Relaxed structures from a DFT study of an O vacancy near the interface of amorphous HfO2 on amorphous InGaZnO4

They can include metastable forms and reference structures, such as a clean host or a free molecule. Learned potentials proposed many of the starting structures, and made any amorphous part.

A reaction's end (Ga20HHf40In20O159Zn20, charge +1), relaxed in r2SCAN:
260
Lattice="11 0 0 0 11 0 0 0 26.3517" pbc="T T T"
O 7.946 1.525 0.077
O 6.085 8.43 0.143
In 1.734 9.371 0.249
O 5.238 0.052 0.43
O 4.326 5.756 0.444
H 7.373 2.042 0.73
Ga 0.847 4.391 0.673
O 3.448 8.315 0.664
Zn 5.088 1.967 0.939
O 10.409 5.668 0.896
In 9.785 2.118 1.074
O 0.201 8.015 1.134
O 7.254 5.321 1.479
Zn 6.899 7.274 1.462
O 7.708 10.041 1.463
In 4.898 9.562 1.821
In 1.902 1.05 1.922
O 0.729 2.838 1.945
In 9.677 9.493 1.865
O 0.73 10.325 1.888
O 1.825 5.349 2.012
O 6.616 2.4 2.1
O 3.652 2.163 2.24
Ga 8.993 5.535 2.22
In 3.617 6.633 2.206
O 8.687 7.468 2.277
Zn 7.291 0.621 2.417
Ga 0.648 6.792 2.459
O 9.271 3.716 2.68
Zn 6.214 4.17 2.701
O 5.381 7.719 2.749
O 9.245 0.978 2.822
O 3.239 10.457 2.808
Zn 3.019 3.834 2.885
O 1.995 7.841 3.112
O 4.607 4.888 3.445
O 5.848 10.82 3.507
O 10.461 5.986 3.643
Ga 1.675 9.633 3.58
Zn 4.217 0.917 3.761
In 0.15 3.911 3.807
O 10.26 9.267 3.924
Zn 8.382 2.521 4.038
O 1.24 0.609 4.125
O 7.675 5.905 4.459
In 9.093 7.572 4.532
O 2.04 3.981 4.565
In 10.213 0.298 4.662
In 5.783 7.074 4.695
O 3.669 6.774 4.943
O 6.833 3.173 5.009
O 7.248 8.557 5.035
Ga 6.826 10.293 4.971
O 10.194 2.673 5.195
O 8.194 0.563 5.327
O 3.752 1.746 5.42
O 2.122 9.434 5.42
In 3.677 4.76 5.579
Ga 7.28 4.747 5.848
In 2.044 0.605 6.126
Zn 5.461 2.108 6.084
Ga 3.009 7.984 6.123
O 5.662 5.542 6.302
O 5.951 0.047 6.405
O 9.897 7.507 6.482
O 10.999 10.702 6.538
O 4.746 8.424 6.753
Zn 0.386 8.761 6.821
Ga 10.624 3.056 6.966
Ga 7.743 0.941 7.15
O 0.071 4.771 7.425
O 8.341 4.859 7.361
O 1.81 7.418 7.381
Ga 4.855 10.079 7.543
O 0.998 1.923 7.606
O 3.274 4.485 7.592
Ga 9.742 6.09 7.597
O 6.475 2.232 7.719
Zn 5.584 6.915 7.72
O 3.133 10.704 7.743
O 9.201 2.145 7.779
Zn 1.736 5.606 8.107
O 8.474 10.569 8.131
In 10.414 0.383 8.479
O 7.217 7.229 8.695
In 7.798 3.462 8.933
O 0.586 9.518 8.861
O 5.754 10.385 9.093
Zn 2.022 2.264 9.172
Ga 4.197 4.513 9.277
O 4.523 6.415 9.257
O 10.256 6.673 9.331
In 7.569 9.148 9.291
Ga 2.361 9.976 9.292
Zn 5.502 1.378 9.457
O 3.933 2.654 9.55
O 6.099 4.448 10.019
O 3.652 8.884 9.988
O 2.392 5.393 10.105
Ga 10.893 8.32 10.102
O 2.144 0.458 10.302
O 7.183 1.944 10.284
O 10.096 0.933 10.437
Ga 3.16 7.128 10.542
O 9.05 3.959 10.56
In 6.328 6.564 10.566
O 9.274 9.021 10.634
Ga 9.633 5.686 10.78
O 1.339 2.748 10.95
O 1.405 7.907 11.082
O 6.488 8.742 11.112
Ga 4.928 9.832 11.098
O 5.065 0.663 11.325
In 8.308 0.628 11.372
Zn 0.651 0.609 11.587
In 3.39 1.825 11.581
Ga 1.704 4.403 11.636
O 8.182 6.412 11.627
Zn 6.73 3.302 11.712
O 0.004 5.214 11.906
O 4.54 6.732 11.879
O 3.502 3.911 12.117
In 9.86 3.219 12.429
In 8.577 8.43 12.577
O 0.282 9.954 12.584
O 4.215 9.4 12.769
O 7.927 2.159 12.891
Ga 4.454 5.215 12.889
Ga 1.061 8.332 12.97
O 6.178 4.514 13.14
O 8.094 10.495 13.052
O 10.775 1.561 13.213
O 2.646 1.005 13.335
O 10.395 7.479 13.352
O 2.016 6.697 13.451
Zn 5.506 8.23 13.462
O 1.198 3.919 13.581
Zn 7.758 5.769 13.684
O 7.201 7.6 13.845
O 9.397 4.593 13.975
Zn 10.257 10.72 13.965
Hf 0.228 5.72 14.116
Zn 3.292 10.313 14.153
Hf 1.434 2.127 14.459
Hf 7.436 0.986 14.638
O 4.252 5.516 14.714
O 1.848 8.861 14.744
O 5.666 2.272 15.069
Hf 2.987 7.134 15.267
O 4.704 8.218 15.305
Hf 5.672 4.248 15.396
O 8.979 10.904 15.421
O 0.672 0.331 15.538
O 8.444 2.377 15.73
O 7.346 5.212 15.652
O 6.093 10.853 15.722
O 2.888 2.631 15.834
O 1.648 5.651 15.835
O 0.109 2.819 15.927
O 10.198 6.042 15.891
O 3.368 10.727 16.06
Hf 9.183 4.296 16.179
Hf 4.52 1.281 16.511
Hf 10.017 1.19 16.594
Hf 1.306 9.743 16.701
Hf 5.814 9.068 16.752
O 7.511 8.123 16.915
O 2.393 7.865 17.135
O 10.791 8.294 17.13
O 5.383 4.312 17.335
Hf 0.586 6.437 17.429
Hf 1.757 3.386 17.451
O 10.874 4.372 17.637
O 8.301 4.672 17.948
O 5.076 7.431 17.902
O 10.44 10.634 17.865
O 5.832 1.494 18.035
Hf 6.726 6.139 18.149
Hf 9.029 8.812 18.129
O 9.328 2.044 18.313
O 3.455 2.31 18.25
O 2.231 10.284 18.345
O 2.101 5.172 18.547
O 5.09 9.947 18.522
O 1.016 1.997 18.622
O 7.948 10.457 18.607
Hf 3.539 8.524 18.995
Hf 5.192 3.247 19.14
O 8.092 7.237 19.181
Hf 9.808 3.866 19.293
O 10.583 6.148 19.311
Hf 2.537 0.879 19.644
Hf 6.279 0.279 19.749
Hf 9.606 0.499 19.652
O 5.821 5.325 19.698
O 1.659 7.802 19.68
O 9.96 8.886 20.001
O 6.833 2.554 20.135
O 4.533 1.314 20.361
Hf 1.378 5.789 20.36
O 8.614 4.872 20.524
O 0.442 0.212 20.618
O 2.966 9.959 20.607
O 0.42 4.056 20.711
O 4.253 7.629 20.651
O 9.608 2.302 20.796
O 4.115 3.871 20.77
Hf 9.253 6.807 20.882
O 8.075 0.226 20.971
Hf 0.801 9.151 21.008
O 2.232 2.009 21.355
O 5.959 9.949 21.435
Hf 4.67 5.743 21.573
Hf 7.569 3.576 21.684
O 0.167 7.076 21.745
Hf 0.347 2.264 21.848
O 7.865 7.883 21.872
O 2.547 5.964 21.976
Hf 4.172 9.249 22.233
Hf 4.063 2.373 22.288
O 6.514 5.219 22.269
Hf 7.86 9.824 22.428
O 2.063 8.744 22.6
O 9.993 9.595 22.614
O 4.033 0.254 22.818
O 6.127 2.457 22.781
O 8.965 5.711 22.833
O 5.083 7.396 23.078
O 4.149 4.311 23.219
O 8.663 2.961 23.328
Hf 1.548 7.005 23.424
O 0.533 0.864 23.459
O 0.377 3.439 23.493
Hf 7.207 6.743 23.543
O 8.463 0.156 24.132
O 7.171 8.794 24.138
O 3.135 2.104 24.22
Hf 9.706 4.528 24.268
Hf 10.364 10.449 24.394
Hf 7.166 2.103 24.475
O 3.977 9.301 24.495
O 6.104 0.372 24.561
O 0.125 6.067 24.588
O 2.966 6.396 24.686
Hf 4.09 0.28 24.833
O 5.894 5.857 24.928
O 0.613 8.692 24.9
Hf 1.159 2.121 24.974
Hf 4.03 4.414 25.191
O 8.507 6.461 25.235
Hf 4.584 7.451 25.316
O 5.443 2.937 25.625
Hf 10.18 7.333 25.848
Hf 7.22 10.056 25.775
O 10.608 3.411 25.911
Zn 7.321 4.684 25.91
O 9.274 9.269 25.902
O 10.817 0.829 25.974
O 2.222 3.745 25.965
O 2.405 0.426 26.144

A reaction's end (Ga20HHf40In20O159Zn20, charge +1), relaxed in r2SCAN:
260
Lattice="11 0 0 0 11 0 0 0 26.3517" pbc="T T T"
O 7.897 1.189 0.034
O 6.081 8.413 0.105
In 1.743 9.345 0.261
O 4.3 5.735 0.436
O 5.199 0.041 0.456
Ga 0.762 4.344 0.706
O 3.452 8.287 0.675
O 10.351 5.629 0.905
In 9.629 2.076 0.985
O 0.211 7.974 1.13
Zn 5.122 1.87 1.151
O 7.256 5.43 1.488
Zn 6.97 7.437 1.544
O 7.645 9.848 1.505
O 0.639 2.808 1.933
In 9.682 9.546 1.903
In 4.853 9.558 1.854
O 0.723 10.295 1.858
In 1.841 1.034 1.962
O 1.799 5.328 1.984
Zn 7.28 0.639 2.091
In 3.6 6.623 2.226
O 3.576 2.142 2.284
Ga 8.973 5.524 2.292
O 8.756 7.481 2.336
O 6.556 2.438 2.384
Ga 0.63 6.753 2.472
Zn 6.115 4.296 2.552
O 9.252 0.819 2.678
O 9.187 3.665 2.695
O 5.377 7.722 2.761
O 3.187 10.421 2.849
Zn 2.949 3.823 2.893
O 1.963 7.815 3.125
O 4.533 4.901 3.4
O 5.835 10.869 3.402
Ga 1.579 9.601 3.606
O 10.447 5.932 3.656
Zn 4.179 0.886 3.799
In 0.088 3.842 3.815
Zn 8.049 2.518 3.885
O 10.351 9.287 3.951
O 1.207 0.616 4.113
O 7.673 5.95 4.487
In 9.115 7.606 4.549
In 10.172 0.389 4.638
O 1.994 4.013 4.574
In 5.788 7.164 4.739
O 3.663 6.802 4.921
Ga 6.817 10.375 4.861
O 7.276 8.643 4.98
O 8.15 0.664 5.242
O 10.212 2.625 5.222
O 6.778 3.196 5.176
O 3.701 1.729 5.442
O 2.058 9.421 5.445
In 3.658 4.794 5.558
Ga 7.261 4.797 5.88
In 1.994 0.608 6.131
Zn 5.385 2.144 6.142
Ga 2.992 7.987 6.12
O 5.94 0.072 6.337
O 5.64 5.611 6.297
O 9.904 7.517 6.494
O 10.954 10.734 6.519
O 4.747 8.447 6.706
Zn 0.387 8.787 6.801
Ga 10.618 3.055 6.974
Ga 7.716 0.977 7.097
O 0.064 4.769 7.439
O 8.322 4.894 7.396
O 1.816 7.414 7.394
Ga 4.859 10.111 7.49
O 0.978 1.918 7.639
O 3.286 4.486 7.578
Ga 9.744 6.096 7.606
Zn 5.552 6.95 7.733
O 3.125 10.7 7.724
O 6.433 2.205 7.767
O 9.17 2.163 7.775
Zn 1.739 5.597 8.1
O 8.444 10.587 8.072
In 10.379 0.387 8.465
O 7.194 7.257 8.69
O 0.581 9.529 8.846
In 7.783 3.46 8.936
O 5.735 10.381 9.059
Zn 2.013 2.26 9.19
Ga 4.194 4.515 9.274
O 4.505 6.422 9.26
O 10.248 6.677 9.34
In 7.555 9.179 9.269
Ga 2.362 9.981 9.278
Zn 5.498 1.37 9.461
O 3.921 2.661 9.562
O 6.091 4.462 10.02
O 3.636 8.882 9.997
O 2.39 5.38 10.111
Ga 10.886 8.331 10.088
O 2.149 0.454 10.305
O 7.17 1.955 10.309
O 10.084 0.933 10.43
Ga 3.147 7.124 10.543
O 9.027 3.961 10.582
In 6.326 6.578 10.558
O 9.264 9.039 10.615
Ga 9.629 5.685 10.786
O 1.331 2.74 10.972
O 1.389 7.898 11.075
O 6.485 8.756 11.105
Ga 4.912 9.822 11.099
O 5.059 0.648 11.318
In 8.301 0.633 11.377
Zn 0.643 0.612 11.575
In 3.393 1.822 11.585
Ga 1.705 4.399 11.646
O 8.178 6.421 11.627
Zn 6.75 3.322 11.719
O 0 5.208 11.913
O 4.541 6.73 11.88
O 3.498 3.905 12.141
In 9.866 3.218 12.439
In 8.572 8.434 12.559
O 0.284 9.951 12.573
O 4.212 9.392 12.776
O 7.933 2.159 12.905
Ga 4.462 5.214 12.89
Ga 1.059 8.327 12.963
O 8.088 10.493 13.05
O 10.78 1.555 13.219
O 6.188 4.518 13.155
O 2.66 1.007 13.346
O 2.014 6.694 13.446
O 10.39 7.481 13.356
Zn 5.51 8.228 13.461
O 1.189 3.918 13.596
Zn 7.765 5.779 13.701
O 7.207 7.607 13.848
O 9.392 4.593 13.987
Zn 10.263 10.71 13.957
Hf 0.225 5.723 14.12
Zn 3.292 10.312 14.157
Hf 1.44 2.123 14.464
Hf 7.438 0.978 14.635
O 4.258 5.513 14.718
O 1.853 8.858 14.744
O 5.67 2.265 15.077
Hf 2.992 7.134 15.261
O 4.713 8.213 15.31
Hf 5.677 4.243 15.399
O 8.98 10.885 15.412
O 0.682 0.319 15.531
O 8.45 2.364 15.729
O 7.349 5.213 15.683
O 6.099 10.846 15.731
O 1.653 5.656 15.829
O 2.894 2.615 15.85
O 0.117 2.8 15.942
O 10.203 6.028 15.906
O 3.373 10.724 16.067
Hf 9.194 4.278 16.19
Hf 4.536 1.269 16.523
Hf 10.021 1.166 16.578
Hf 1.325 9.74 16.706
Hf 5.832 9.053 16.75
O 7.523 8.092 16.908
O 2.411 7.858 17.137
O 10.812 8.278 17.126
O 5.392 4.298 17.34
Hf 0.605 6.424 17.428
Hf 1.772 3.361 17.471
O 10.892 4.354 17.648
O 10.478 10.618 17.849
O 5.096 7.423 17.908
O 5.869 1.493 18.045
O 8.315 4.632 17.963
Hf 6.744 6.118 18.128
Hf 9.045 8.785 18.114
O 9.345 2.013 18.305
O 3.484 2.288 18.265
O 2.254 10.272 18.356
O 2.126 5.152 18.549
O 5.11 9.943 18.518
O 7.973 10.433 18.579
O 1.042 1.997 18.673
Hf 3.558 8.514 19
Hf 5.225 3.236 19.152
O 8.127 7.201 19.162
Hf 9.826 3.821 19.297
O 10.608 6.133 19.314
Hf 9.653 0.466 19.639
Hf 6.31 0.266 19.735
Hf 2.58 0.86 19.665
O 5.838 5.318 19.694
O 1.681 7.786 19.688
O 9.976 8.888 19.985
O 6.854 2.549 20.178
O 4.577 1.295 20.378
Hf 1.402 5.772 20.357
O 8.64 4.825 20.541
O 0.491 0.192 20.62
O 3.009 9.946 20.613
O 0.44 4.045 20.726
O 4.278 7.617 20.657
O 9.668 2.251 20.78
O 4.163 3.847 20.795
O 8.108 0.195 20.94
Hf 9.274 6.755 20.866
Hf 0.806 9.14 21.009
O 2.289 1.993 21.38
O 5.991 9.928 21.436
Hf 4.689 5.734 21.568
Hf 7.573 3.563 21.734
O 0.183 7.039 21.75
Hf 0.398 2.243 21.837
O 7.873 7.83 21.831
O 2.572 5.953 21.974
Hf 4.197 9.242 22.241
Hf 4.128 2.355 22.325
O 6.522 5.205 22.278
Hf 7.898 9.764 22.366
O 2.082 8.736 22.597
O 10.07 9.538 22.575
O 4.057 0.244 22.841
O 8.978 5.683 22.837
O 6.192 2.425 22.89
O 5.108 7.392 23.088
O 4.165 4.296 23.234
O 8.762 2.919 23.311
O 0.581 0.84 23.445
Hf 1.556 7.005 23.407
O 0.451 3.429 23.49
Hf 7.218 6.734 23.54
O 8.533 0.13 23.993
O 7.262 8.775 24.109
Hf 9.81 4.497 24.217
O 3.197 2.111 24.278
Hf 10.423 10.402 24.359
Hf 7.401 1.875 24.47
O 3.974 9.277 24.506
O 6.133 0.301 24.559
O 0.15 6.058 24.599
O 2.967 6.359 24.676
Hf 4.115 0.251 24.863
O 5.927 5.864 24.939
O 0.636 8.662 24.895
Hf 1.178 2.058 24.997
Hf 3.876 4.455 25.184
O 8.526 6.401 25.245
Hf 4.609 7.432 25.335
O 5.281 2.932 25.843
Hf 7.269 10.015 25.794
O 10.812 0.788 25.928
O 10.554 3.359 25.885
Zn 7.446 4.809 25.929
Hf 10.191 7.319 25.866
O 9.301 9.261 25.888
H 6.174 3.366 26.012
O 2.133 3.74 25.962
O 2.393 0.408 26.131

A reaction's end (Ga20HHf40In20O159Zn20, charge +1), relaxed in r2SCAN:
260
Lattice="11 0 0 0 11 0 0 0 26.3517" pbc="T T T"
O 7.918 1.208 0.04
O 6.049 8.439 0.1
In 1.765 9.377 0.271
O 4.296 5.733 0.444
O 5.215 0.093 0.452
Ga 0.808 4.371 0.68
O 3.449 8.293 0.692
O 10.323 5.614 0.797
Zn 5.229 2.007 1.012
In 9.666 2.07 0.985
O 0.244 7.973 1.174
O 7.218 5.339 1.479
Zn 6.944 7.352 1.462
O 7.643 9.86 1.499
In 4.911 9.57 1.833
In 1.896 1.06 1.947
O 0.686 2.825 1.922
In 9.677 9.561 1.911
O 0.749 10.31 1.874
O 1.793 5.363 1.983
Zn 7.284 0.646 2.094
O 3.65 2.185 2.196
Ga 8.983 5.505 2.192
In 3.622 6.624 2.229
O 8.727 7.445 2.286
O 6.578 2.427 2.408
Ga 0.673 6.79 2.542
O 9.272 0.824 2.684
O 9.219 3.661 2.653
Zn 6.173 4.271 2.733
O 5.392 7.716 2.75
O 3.236 10.465 2.815
Zn 2.972 3.821 2.879
O 2.011 7.846 3.159
O 4.535 4.905 3.443
O 5.865 10.858 3.409
O 10.441 5.932 3.619
Ga 1.664 9.647 3.592
Zn 4.264 0.962 3.722
In 0.098 3.846 3.789
Zn 8.121 2.495 3.895
O 10.301 9.274 3.944
O 1.23 0.627 4.106
O 7.645 5.94 4.484
In 9.086 7.581 4.514
In 10.193 0.364 4.634
O 1.998 4.016 4.551
In 5.781 7.156 4.733
O 3.666 6.806 4.945
Ga 6.835 10.365 4.87
O 7.268 8.629 4.999
O 6.79 3.216 5.125
O 8.17 0.658 5.247
O 10.2 2.634 5.198
O 3.734 1.754 5.392
O 2.1 9.454 5.436
In 3.653 4.79 5.564
Ga 7.258 4.798 5.89
In 2.032 0.628 6.112
Zn 5.414 2.148 6.114
Ga 2.998 8.005 6.128
O 5.958 0.076 6.342
O 5.636 5.601 6.315
O 9.902 7.506 6.463
O 10.977 10.732 6.513
O 4.747 8.456 6.728
Zn 0.373 8.787 6.786
Ga 10.622 3.059 6.952
Ga 7.728 0.974 7.1
O 0.066 4.772 7.425
O 8.326 4.894 7.397
O 1.802 7.43 7.384
Ga 4.87 10.123 7.495
O 0.991 1.929 7.614
O 3.271 4.494 7.584
Ga 9.748 6.1 7.593
O 6.448 2.22 7.749
Zn 5.557 6.954 7.734
O 3.142 10.73 7.727
O 9.183 2.166 7.768
Zn 1.732 5.613 8.099
O 8.457 10.587 8.075
In 10.394 0.392 8.456
O 7.197 7.262 8.695
O 0.587 9.534 8.845
In 7.791 3.463 8.935
O 5.745 10.395 9.065
Zn 2.01 2.276 9.179
Ga 4.191 4.525 9.274
O 4.507 6.43 9.265
O 10.253 6.678 9.332
In 7.561 9.184 9.272
Ga 2.366 9.997 9.269
Zn 5.498 1.385 9.457
O 3.922 2.671 9.559
O 6.093 4.467 10.025
O 3.635 8.895 9.996
O 2.386 5.394 10.113
Ga 10.892 8.334 10.084
O 2.142 0.467 10.298
O 7.173 1.959 10.302
O 10.088 0.933 10.422
Ga 3.148 7.135 10.545
O 9.025 3.966 10.587
In 6.327 6.584 10.56
O 9.27 9.036 10.618
Ga 9.627 5.692 10.781
O 1.331 2.755 10.964
O 1.388 7.901 11.082
O 6.485 8.764 11.108
Ga 4.914 9.835 11.097
O 5.054 0.663 11.316
In 8.307 0.643 11.374
Zn 0.641 0.612 11.573
In 3.385 1.833 11.581
Ga 1.698 4.412 11.646
O 8.179 6.426 11.629
Zn 6.753 3.333 11.715
O 10.991 5.218 11.919
O 4.54 6.739 11.886
O 3.491 3.915 12.144
In 9.863 3.23 12.45
In 8.569 8.437 12.56
O 0.286 9.954 12.579
O 4.212 9.403 12.774
O 7.93 2.167 12.905
Ga 4.462 5.219 12.892
Ga 1.052 8.327 12.967
O 8.095 10.501 13.049
O 10.774 1.558 13.215
O 6.19 4.526 13.162
O 2.654 1.014 13.343
O 10.384 7.486 13.373
O 2.005 6.694 13.454
Zn 5.503 8.229 13.456
O 1.175 3.92 13.596
Zn 7.766 5.788 13.716
O 7.202 7.612 13.85
O 9.381 4.596 14.004
Zn 10.255 10.715 13.955
Hf 0.214 5.724 14.132
Zn 3.288 10.317 14.155
Hf 1.433 2.125 14.464
Hf 7.436 0.983 14.636
O 4.252 5.512 14.721
O 1.85 8.859 14.748
O 5.667 2.269 15.073
Hf 2.984 7.13 15.265
O 4.704 8.212 15.305
Hf 5.676 4.247 15.397
O 8.978 10.892 15.415
O 0.678 0.323 15.537
O 8.443 2.369 15.738
O 7.342 5.224 15.714
O 6.097 10.847 15.727
O 1.64 5.653 15.834
O 2.885 2.619 15.85
O 0.108 2.805 15.943
O 10.191 6.023 15.925
O 3.375 10.726 16.067
Hf 9.186 4.277 16.217
Hf 4.532 1.276 16.519
Hf 10.019 1.17 16.586
Hf 5.817 9.058 16.747
Hf 1.316 9.735 16.703
O 7.511 8.101 16.907
O 2.402 7.851 17.14
O 10.806 8.276 17.129
O 5.379 4.291 17.335
Hf 0.598 6.421 17.44
Hf 1.762 3.356 17.475
O 10.879 4.341 17.667
O 5.083 7.419 17.902
O 10.464 10.614 17.855
O 5.864 1.485 18.042
O 8.305 4.632 18.003
Hf 6.728 6.119 18.119
Hf 9.036 8.786 18.109
O 9.344 2.022 18.312
O 3.482 2.284 18.262
O 2.25 10.256 18.352
O 5.099 9.932 18.524
O 2.113 5.151 18.552
O 7.966 10.432 18.581
O 1.046 1.962 18.651
Hf 3.541 8.501 19.001
Hf 5.225 3.234 19.147
O 8.114 7.2 19.159
Hf 9.807 3.837 19.326
O 10.587 6.121 19.319
Hf 9.631 0.474 19.638
Hf 2.583 0.848 19.648
Hf 6.296 0.248 19.736
O 5.832 5.314 19.685
O 1.661 7.778 19.691
O 9.961 8.858 19.993
O 6.865 2.572 20.164
O 4.58 1.289 20.374
Hf 1.379 5.761 20.364
O 0.468 0.184 20.624
O 2.987 9.937 20.617
O 0.455 4.012 20.711
O 8.689 4.85 20.652
O 4.26 7.606 20.657
O 9.657 2.249 20.793
O 4.151 3.838 20.783
O 8.088 0.199 20.938
Hf 9.255 6.804 20.87
Hf 0.795 9.131 21.022
O 2.292 1.97 21.362
O 5.971 9.925 21.438
Hf 4.666 5.72 21.56
Hf 7.541 3.561 21.749
Hf 0.404 2.203 21.82
O 0.154 7.014 21.757
O 7.849 7.839 21.848
O 2.55 5.936 21.977
Hf 4.177 9.233 22.246
Hf 4.121 2.342 22.315
O 6.497 5.213 22.267
Hf 7.884 9.787 22.386
O 2.065 8.702 22.596
O 10.061 9.538 22.583
O 4.033 0.23 22.843
O 6.161 2.414 22.853
O 8.889 5.713 23.061
O 5.083 7.387 23.093
O 4.157 4.288 23.219
O 8.706 2.903 23.341
Hf 1.542 6.972 23.425
O 0.607 0.835 23.451
O 0.464 3.401 23.468
Hf 7.146 6.76 23.557
O 8.514 0.136 24.013
O 7.223 8.809 24.103
Hf 9.833 4.389 24.224
O 3.256 2.116 24.3
Hf 10.401 10.436 24.363
O 6.121 0.296 24.549
Hf 7.28 1.939 24.535
O 3.94 9.262 24.516
O 0.075 6.068 24.595
O 2.95 6.34 24.679
Hf 4.117 0.23 24.869
O 5.894 5.826 24.941
O 0.658 8.677 24.918
Hf 1.223 2.053 25.007
Hf 4.004 4.376 25.186
Hf 4.559 7.409 25.358
O 8.342 6.83 25.469
O 5.567 3.033 25.726
H 8.286 5.878 25.753
Hf 7.281 10.033 25.791
O 10.846 0.791 25.936
O 10.622 3.331 25.881
Hf 10.261 7.387 25.898
O 9.341 9.322 25.913
O 2.19 3.737 25.961
Zn 7.111 4.396 25.997
O 2.405 0.424 26.13
